Relaxed structures from a DFT study of an O vacancy near the interface of amorphous HfO2 on amorphous InGaZnO4

They can include metastable forms and reference structures, such as a clean host or a free molecule. Learned potentials proposed many of the starting structures, and made any amorphous part.

A periodic cell (Ga40Hf80In40O319Zn40, charge +2), relaxed in HSE06:
519
Lattice="11 11 0 -11 11 0 0 0 26.3517" pbc="T T T"
O -4.922 8.396 0.095
O 6.076 8.403 0.102
O -3.068 12.048 0.062
O 7.919 12.048 0.057
In -9.271 9.299 0.262
In 1.725 9.303 0.272
O 4.39 5.73 0.441
O 4.395 16.719 0.432
O -5.807 11.087 0.495
O 5.194 11.094 0.491
Ga 0.866 4.322 0.722
O -7.547 8.272 0.669
O 3.451 8.28 0.675
Ga 0.865 15.314 0.724
In -1.423 2.117 0.909
O -0.617 5.588 0.876
In -1.401 13.096 0.926
O -0.616 16.581 0.869
Zn -5.77 13.022 1.03
Zn 5.237 13.028 1.025
O 0.191 7.96 1.133
O 0.201 18.951 1.128
O -3.334 9.775 1.51
O 7.672 9.778 1.509
Zn -4.026 7.466 1.58
Zn 6.977 7.463 1.579
O -3.81 5.403 1.67
O -3.806 16.398 1.669
In -6.149 9.563 1.827
In 4.856 9.567 1.822
In -1.296 9.525 1.876
O -10.25 10.279 1.864
O 0.747 10.287 1.872
In -9.113 12.026 1.921
In 1.896 12.031 1.923
In -1.292 20.525 1.867
O 0.767 2.833 1.995
O 1.844 5.37 1.974
O 0.753 13.823 1.994
O 1.847 16.359 1.976
Zn -3.725 11.586 2.059
Zn 7.281 11.592 2.057
Ga -1.999 5.497 2.22
In 3.633 6.613 2.196
O -7.359 13.145 2.219
O 3.647 13.157 2.217
Ga -1.994 16.491 2.214
In 3.635 17.605 2.182
O -2.224 7.434 2.31
O -2.22 18.431 2.304
O -4.399 13.402 2.41
O 6.608 13.41 2.403
Ga 0.651 6.763 2.476
Ga 0.656 17.756 2.474
O -1.764 3.655 2.627
O -1.764 14.652 2.637
O -1.744 11.855 2.669
O 9.262 11.86 2.657
O -5.645 7.74 2.764
O 5.362 7.744 2.766
O -7.792 10.434 2.831
O 3.213 10.441 2.828
Zn 2.946 3.777 2.903
Zn 2.96 14.783 2.92
Zn -4.813 15.217 2.901
Zn 6.188 15.22 2.909
O 1.984 7.827 3.119
O 1.991 18.816 3.12
O -5.141 10.831 3.411
O 5.861 10.837 3.398
O 4.497 4.907 3.465
O 4.503 15.924 3.478
O -0.542 5.921 3.631
Ga -9.364 9.607 3.571
Ga 1.642 9.62 3.574
O -0.539 16.917 3.627
Zn -6.754 11.923 3.712
Zn 4.249 11.928 3.713
In 0.1 3.847 3.782
In 0.102 14.841 3.791
O -0.723 9.288 3.935
Zn -2.862 13.457 3.85
Zn 8.145 13.463 3.854
O -0.704 20.283 3.927
O -9.794 11.615 4.09
O 1.213 11.617 4.096
O -3.353 5.99 4.53
In -1.907 7.599 4.515
O -3.355 16.995 4.535
In -1.899 18.595 4.506
O 1.985 4.029 4.585
In -0.819 11.37 4.587
In 10.177 11.366 4.577
O 1.988 15.036 4.592
In -5.215 7.18 4.724
In 5.794 7.197 4.729
Ga -4.174 10.378 4.878
Ga 6.835 10.386 4.86
O 3.691 6.886 4.953
O -3.741 8.644 5.004
O 7.277 8.654 4.992
O 6.77 14.292 5.048
O 3.687 17.887 4.985
O -4.227 14.289 5.052
O -0.82 2.657 5.179
O -2.84 11.677 5.243
O 8.166 11.681 5.239
O -0.798 13.646 5.195
O -8.949 9.455 5.432
O 2.05 9.457 5.429
O -7.261 12.696 5.397
O 3.734 12.708 5.391
In 3.618 4.887 5.523
In 3.612 15.886 5.553
Ga -3.762 4.835 5.901
Ga -3.761 15.834 5.903
Ga 3.006 8.065 6.136
In -8.997 11.635 6.063
In 2.005 11.645 6.08
Zn -5.578 13.181 6.055
Zn 5.411 13.193 6.06
Ga -8.004 8.064 6.163
O -5.375 5.645 6.321
O 5.622 5.642 6.318
O 5.969 11.114 6.336
O -5.03 11.103 6.365
O -1.097 7.514 6.456
O -0.059 10.752 6.484
O -1.1 18.511 6.453
O -0.058 21.746 6.477
O 4.737 8.537 6.734
Zn 0.37 8.807 6.743
Zn 0.362 19.803 6.734
O -6.289 8.541 6.79
Ga -0.413 3.083 6.919
Ga -0.374 14.068 6.937
Ga -3.281 12.014 7.083
Ga 7.69 12.009 7.082
O 0.035 4.782 7.446
O -2.701 4.933 7.411
O 1.805 7.466 7.372
O 0.045 15.782 7.44
O -2.7 15.93 7.413
O 1.788 18.471 7.397
O 3.251 4.557 7.537
Ga -6.16 10.211 7.516
Ga 4.852 10.203 7.491
O 0.956 1.946 7.559
Ga -1.267 6.123 7.591
O 0.986 12.94 7.591
O 3.268 15.564 7.569
Ga -1.26 17.114 7.584
Zn -5.47 7.013 7.721
Zn 5.565 7.035 7.701
O -7.9 10.794 7.722
O 3.107 10.759 7.706
O -4.551 13.285 7.709
O 6.431 13.284 7.711
O -1.847 2.204 7.752
O -1.829 13.202 7.758
Zn 1.706 5.658 8.052
O -2.598 10.633 8.091
O 8.406 10.632 8.078
Zn 1.709 16.648 8.088
In -0.634 11.394 8.396
In 10.349 11.402 8.377
O 7.167 7.344 8.704
O -3.852 7.364 8.697
O 0.566 9.559 8.834
In -3.234 3.497 8.916
In -3.207 14.49 8.924
O 0.564 20.586 8.854
Zn 1.988 2.379 9.061
O -5.33 10.501 9.121
O 5.705 10.476 9.07
Ga 4.213 4.636 9.174
O 4.475 6.524 9.22
Zn 1.986 13.307 9.17
O -0.8 6.697 9.337
In -3.49 9.263 9.309
In 7.517 9.251 9.289
Ga -8.673 10.065 9.256
Ga 2.332 10.059 9.256
Ga 4.171 15.593 9.251
O 4.472 17.502 9.271
O -0.793 17.693 9.332
Zn -5.499 12.481 9.436
Zn 5.439 12.46 9.476
O -7.089 13.78 9.471
O 3.889 13.76 9.588
O -7.424 8.981 10.027
O 3.585 8.974 10.033
O -4.941 15.543 9.974
O 6.073 15.545 9.99
O 2.389 5.456 10.093
Ga -0.151 8.368 10.063
O 2.367 16.463 10.111
Ga -0.13 19.346 10.055
O -0.93 0.961 10.328
O -8.864 11.549 10.297
O 2.126 11.528 10.286
O -0.894 11.928 10.337
O -3.849 13.006 10.296
O 7.13 13.02 10.283
In -4.716 6.653 10.521
In 6.271 6.662 10.537
Ga 3.115 7.205 10.52
Ga 3.113 18.202 10.537
O -2.063 4.006 10.648
O -1.777 9.043 10.604
O -1.742 20.057 10.598
O -2.072 15.011 10.659
Ga -1.45 5.735 10.786
Ga -1.448 16.737 10.788
O 1.381 2.867 10.895
O 1.306 13.835 10.934
O 1.34 7.923 11.06
O -4.62 8.817 11.098
O 6.426 8.821 11.093
Ga 4.871 9.917 11.114
Ga -6.143 9.961 11.076
O 1.354 18.94 11.077
O 4.972 11.747 11.33
In 8.319 11.752 11.319
O -6.098 11.81 11.368
In -2.603 11.785 11.376
In -7.664 13.055 11.395
Zn -10.424 11.57 11.46
Ga 1.636 4.547 11.59
O -2.889 6.503 11.612
Zn 0.624 11.629 11.552
In 3.313 12.923 11.615
Ga 1.629 15.49 11.608
O -2.893 17.496 11.61
Zn -4.183 14.45 11.684
Zn 6.818 14.44 11.68
O 4.482 6.764 11.842
O -0.059 5.272 11.906
O -6.487 6.804 11.9
O -0.059 16.307 11.909
O 3.367 14.992 12.234
O 3.319 3.956 12.315
In -1.13 3.307 12.524
O 0.204 9.952 12.536
In -1.141 14.331 12.544
In -2.461 19.479 12.52
In -2.463 8.518 12.556
O 0.337 21.013 12.601
O -6.809 9.54 12.774
O 4.217 9.51 12.814
Ga 4.391 5.295 12.894
Ga 1.007 8.354 12.946
O 8.047 10.547 12.918
O -3.092 10.553 12.907
O 7.985 13.223 12.877
O -3.086 13.252 12.89
Ga 4.41 16.278 12.892
Ga 1.047 19.373 12.976
O -0.125 1.557 13.071
O -0.336 12.538 13.088
O -4.876 15.589 13.138
O 6.146 15.568 13.142
Zn -5.522 8.248 13.325
O 2.484 12.096 13.323
O 1.955 6.721 13.411
O -0.679 7.545 13.388
O -0.644 18.575 13.382
Zn 5.521 8.397 13.537
O 1.981 17.743 13.452
O 0.942 14.931 13.617
O 0.906 3.927 13.68
Zn -3.327 5.864 13.666
Zn -3.348 16.872 13.74
O -3.832 7.681 13.85
O 7.2 7.703 13.86
Zn -0.762 10.738 13.95
Zn 10.18 10.752 13.903
O -1.768 4.708 13.986
O -1.765 15.727 13.993
Hf 0.168 16.807 14.144
Hf 0.156 5.814 14.167
Zn 3.218 10.44 14.15
Zn -7.382 10.054 14.464
Hf -3.738 11.984 14.518
Hf 7.246 11.98 14.536
Hf 1.239 13.127 14.523
Hf 1.066 2.211 14.707
O 4.227 5.554 14.725
O 1.835 8.913 14.71
O 4.264 16.555 14.731
O -5.542 13.206 14.805
O 5.463 13.187 14.802
O 1.845 19.879 14.791
Hf 2.981 7.231 15.235
O 4.716 8.281 15.347
O -6.339 8.384 15.262
O 8.784 10.845 15.293
O -2.2 10.857 15.277
Hf 5.59 15.137 15.324
Hf -5.422 15.165 15.315
Hf 2.979 18.159 15.281
O 0.514 11.335 15.503
O -10.537 11.35 15.524
O -0.481 2.717 15.715
O -5.045 10.866 15.712
O 5.991 10.862 15.724
O -0.401 13.718 15.678
O 1.613 5.808 15.762
O -2.916 13.332 15.762
O 8.054 13.325 15.784
O 1.621 16.743 15.778
O 2.529 2.695 15.939
O -3.84 5.195 15.918
O 2.575 13.622 15.937
O -3.847 16.208 15.894
O -0.831 16.98 15.943
O -0.841 5.961 15.969
O -7.836 11.017 15.989
Hf -1.901 4.233 16.142
O 3.229 10.87 16.062
Hf -1.832 15.194 16.129
Hf -1.243 12.091 16.527
Hf 4.526 12.347 16.526
Hf -6.419 12.383 16.544
Hf 9.691 12.045 16.585
Hf -9.7 9.79 16.728
Hf 1.343 9.808 16.723
Hf -5.075 9.024 16.778
Hf 5.889 9.043 16.804
O -3.36 8.087 16.884
O 7.614 8.103 16.898
O -6.102 14.581 17.037
O 4.906 14.592 17.039
O 2.465 7.894 17.133
O -0.127 8.246 17.119
O -0.145 19.248 17.131
O 2.451 18.867 17.155
Hf 0.65 6.393 17.443
Hf 0.617 17.373 17.436
O 0.072 15.229 17.546
O 0.137 4.216 17.554
Hf 1.958 14.363 17.715
Hf 2.026 3.401 17.781
O -5.786 7.357 17.763
O -0.493 10.616 17.773
O 10.514 10.61 17.796
O 5.217 7.377 17.86
O -2.469 15.636 17.934
O -2.455 4.64 17.962
Hf -4.001 6.148 17.978
O 5.873 12.345 18.049
Hf -4.002 17.154 17.964
Hf -1.853 8.787 18.123
O -5.082 12.351 18.054
Hf -1.876 19.786 18.132
O -1.64 1.963 18.327
O -1.654 12.962 18.291
O -8.712 10.244 18.353
O 2.255 10.243 18.397
O -7.511 13.041 18.351
O 3.457 13.068 18.359
O -5.838 9.818 18.523
O -2.983 10.419 18.509
O 8.034 10.455 18.493
O 2.25 5.264 18.615
O 5.143 9.838 18.568
O 2.209 16.22 18.593
O 1.072 2.11 18.918
O 1.027 13.083 18.879
Hf -7.408 8.425 18.993
Hf 3.597 8.427 19.009
Hf -5.682 14.093 19.137
Hf 5.284 14.093 19.119
O -4.98 15.977 19.138
O -4.983 4.981 19.152
O -2.749 7.188 19.174
Hf -1.005 14.714 19.247
O -2.754 18.191 19.174
Hf -0.957 3.715 19.259
O -0.343 6.037 19.297
O -0.351 17.055 19.296
Hf -1.25 11.4 19.649
O 1.668 7.788 19.693
Hf 9.744 11.389 19.688
O 1.672 18.787 19.703
Hf -4.622 11.183 19.767
Hf 6.353 11.2 19.77
Hf -8.384 11.756 19.763
Hf 2.591 11.767 19.765
O -0.953 9.07 19.942
O -0.971 20.07 19.952
O -4.088 13.396 20.202
O 6.893 13.389 20.183
Hf 1.433 5.83 20.42
O -6.362 12.213 20.431
O 4.616 12.218 20.435
Hf 1.427 16.81 20.402
O -2.25 4.659 20.497
O -2.28 15.679 20.478
O -6.736 7.38 20.565
O 4.243 7.404 20.612
O -7.888 9.842 20.606
O 3.081 9.851 20.631
O -10.383 11.14 20.651
O 0.597 11.158 20.661
O -1.223 13.171 20.744
O -1.199 2.163 20.766
O 0.523 4.062 20.772
O -6.675 14.835 20.791
O 4.315 14.837 20.788
O 0.489 15.063 20.766
Hf -1.71 6.558 20.902
O -2.825 11.101 20.911
O 8.159 11.103 20.918
Hf -1.715 17.564 20.902
Hf 0.817 9.115 21.058
Hf 0.806 20.1 21.064
O -4.958 9.838 21.443
O -8.626 12.982 21.438
O 2.345 13.003 21.435
O 6.032 9.846 21.459
Hf -3.422 3.509 21.695
O 0.16 7.024 21.737
Hf -3.399 14.519 21.714
Hf 4.599 16.681 21.733
O 0.156 18.02 21.738
Hf 4.595 5.684 21.753
O -3.003 7.767 21.847
Hf 0.475 2.24 21.872
Hf 0.443 13.244 21.873
O -3.004 18.766 21.858
O -4.467 5.225 22.125
O 2.509 5.883 22.092
O -4.473 16.227 22.134
O 2.512 16.888 22.07
Hf -6.774 9.227 22.282
Hf 4.213 9.224 22.287
Hf -6.795 13.299 22.34
Hf 4.184 13.301 22.335
Hf -3.026 9.711 22.378
Hf 7.955 9.714 22.388
O 2.108 8.666 22.617
O -0.873 9.519 22.584
O 2.118 19.665 22.605
O -0.877 20.524 22.581
O -2.057 5.554 22.838
O -2.069 16.526 22.828
O -6.9 11.194 22.863
O 4.078 11.198 22.865
O -4.775 13.445 22.913
O 6.204 13.438 22.899
O -5.917 7.364 23.083
O 5.084 7.361 23.1
O -2.251 2.848 23.223
O -2.21 13.825 23.216
O 4.15 15.256 23.247
O 4.154 4.253 23.256
O 0.641 0.799 23.461
O 0.438 3.367 23.542
Hf -3.733 6.688 23.529
Hf 1.524 6.974 23.512
O 0.632 11.801 23.462
O 0.448 14.373 23.545
Hf -3.737 17.684 23.536
Hf 1.53 17.97 23.499
O -2.459 11.073 24.009
O 8.536 11.074 24.01
O -3.725 8.724 24.087
O 7.27 8.722 24.095
Hf -1.289 4.369 24.329
O -7.706 13.072 24.318
O 3.293 13.082 24.324
Hf -1.283 15.371 24.329
Hf -0.564 10.396 24.381
Hf -0.569 21.402 24.378
O -7.002 9.25 24.511
O 3.995 9.252 24.514
Hf -3.602 12.941 24.549
O 0.08 6.003 24.593
O -4.85 11.301 24.603
O 6.145 11.297 24.594
Hf 7.364 12.959 24.556
O 0.085 17.004 24.584
O 2.955 6.351 24.733
O 2.959 17.344 24.723
O -5.102 5.816 24.851
O 0.636 8.605 24.913
Hf -6.847 11.221 24.907
Hf 4.149 11.223 24.906
O -5.102 16.819 24.864
O 0.639 19.606 24.904
Hf 1.228 2.035 25.011
Hf 1.227 13.035 25.009
Hf 4.001 4.344 25.23
O -2.508 6.342 25.226
Hf 4.001 15.334 25.218
O -2.497 17.347 25.215
Hf -6.396 7.409 25.321
Hf 4.603 7.414 25.33
O -2.779 14.601 25.522
O -2.765 3.593 25.552
Hf -3.69 9.996 25.777
Hf 7.31 10.002 25.777
O -5.459 14.098 25.803
O 5.558 14.085 25.778
O -0.176 0.777 25.926
O -0.258 3.308 25.937
Hf -0.854 7.248 25.869
O -1.68 9.225 25.886
O -0.171 11.768 25.929
O -0.266 14.299 25.939
Hf -0.846 18.25 25.862
O -1.675 20.226 25.886
O 2.259 3.671 26.023
O 2.256 14.672 26.022
O -8.603 11.348 26.136
O 2.398 11.351 26.139
Zn -4.147 4.791 26.222
Zn -4.16 15.772 26.227
